Relaxed structures: C2/m TaSb2(001) on Im-3m W(110)

3 cells of TaSb2(001) on 8 of W(110), with [110] along [1-1-1]; the film is strained by +0.7% and −0.7% in the plane and +0.1% along its normal. The learned potential PET-MAD placed the film on the substrate, for up to three pairs of terminations. DFT then relaxed up to 6 Å on each side of the interface, with the rest of the substrate held and the rest of the film rigid, and the same atoms of each slab alone.

The interface (24 Sb, 12 Ta and 48 W atoms), relaxed in r2SCAN+rVV10:
84
Lattice="5.4713 0 0 1.8238 10.3168 0 0 0 40.32" pbc="T T F"
W 0.913 1.292 7.317
W 3.648 1.292 7.317
W 2.736 3.872 7.317
W 5.472 3.872 7.317
W 1.825 6.451 7.317
W 4.56 6.451 7.317
W 3.648 9.03 7.317
W 6.384 9.03 7.317
W 0.001 0.001 9.468
W 2.737 0.001 9.468
W 1.825 2.58 9.468
W 4.561 2.58 9.468
W 0.913 5.16 9.468
W 3.649 5.16 9.468
W 2.737 7.739 9.468
W 5.472 7.739 9.468
W 0.912 1.29 11.696
W 3.647 1.29 11.696
W 2.736 3.869 11.696
W 5.471 3.869 11.696
W 1.824 6.448 11.696
W 4.559 6.448 11.696
W 3.647 9.027 11.696
W 6.383 9.027 11.696
W 0.006 0.003 13.92
W 2.739 0.005 13.924
W 1.824 2.588 13.933
W 4.561 2.585 13.931
W 3.647 5.151 13.938
W 6.381 5.157 13.94
W 2.743 7.73 13.922
W 5.47 7.732 13.92
W 3.645 1.296 16.147
W 3.656 9.017 16.149
W 6.394 9.024 16.112
W 0.913 1.292 16.157
W 2.732 3.863 16.189
W 5.47 3.856 16.194
W 1.819 6.447 16.159
W 4.554 6.433 16.181
W 2.745 0.013 18.329
W 5.553 7.781 18.317
W 7.277 10.277 18.318
W 1.809 2.551 18.423
W 4.543 2.556 18.419
W 0.933 5.186 18.389
W 3.668 5.161 18.421
W 2.781 7.727 18.395
Ta 1.335 0.348 20.612
Ta 5.699 3.722 20.609
Ta 4.493 6.941 20.561
Sb 5.906 9.582 20.795
Sb 1.78 6.184 20.903
Sb 2.974 2.739 20.999
Sb 3.278 8.638 22.655
Sb 5.705 1.789 22.765
Sb 4.528 5.195 22.79
Ta 2.923 0.774 23.17
Ta 1.741 4.228 23.202
Ta 5.957 7.679 23.174
Sb 3.175 2.797 25.175
Sb 1.959 6.236 25.175
Sb 6.214 9.675 25.175
Sb 1.498 0.309 25.664
Sb 5.753 3.748 25.664
Sb 4.537 7.187 25.664
Ta 1.745 2.323 27.651
Ta 6.001 5.761 27.651
Ta 4.785 9.2 27.651
Sb 4.458 1.314 28.216
Sb 3.243 4.753 28.216
Sb 2.027 8.192 28.216
Sb 1.698 0.36 29.849
Sb 5.953 3.799 29.849
Sb 4.737 7.238 29.849
Ta 3.186 2.811 30.365
Ta 1.97 6.25 30.365
Ta 6.226 9.689 30.365
Sb 4.715 1.423 32.387
Sb 3.5 4.862 32.387
Sb 2.284 8.301 32.387
Sb 2.051 2.411 33.034
Sb 6.307 5.85 33.034
Sb 5.091 9.289 33.034

The strained slab of C2/m TaSb2(001) alone (24 Sb and 12 Ta atoms), relaxed in r2SCAN+rVV10:
36
Lattice="5.4713 0 0 1.8238 10.3168 0 0 0 25.6" pbc="T T F"
Sb 3.059 2.73 6.594
Sb 1.844 6.169 6.595
Sb 6.099 9.607 6.596
Ta 1.652 0.296 6.694
Ta 5.907 3.736 6.694
Ta 4.692 7.174 6.694
Sb 5.654 1.712 8.59
Sb 4.438 5.151 8.59
Sb 3.222 8.589 8.589
Ta 2.894 0.731 9.025
Ta 1.678 4.17 9.025
Ta 5.933 7.61 9.025
Sb 3.151 2.745 11.07
Sb 1.935 6.184 11.07
Sb 6.19 9.623 11.07
Sb 1.474 0.257 11.56
Sb 5.729 3.696 11.56
Sb 4.514 7.135 11.56
Ta 1.722 2.271 13.547
Ta 5.977 5.71 13.547
Ta 4.761 9.148 13.547
Sb 4.435 1.262 14.112
Sb 3.219 4.701 14.112
Sb 2.003 8.14 14.112
Sb 1.674 0.308 15.745
Sb 5.93 3.747 15.745
Sb 4.714 7.186 15.745
Ta 3.163 2.759 16.261
Ta 1.947 6.198 16.261
Ta 6.202 9.637 16.261
Sb 4.692 1.371 18.283
Sb 3.476 4.81 18.283
Sb 2.26 8.249 18.283
Sb 2.028 2.359 18.93
Sb 6.283 5.798 18.93
Sb 5.067 9.237 18.93
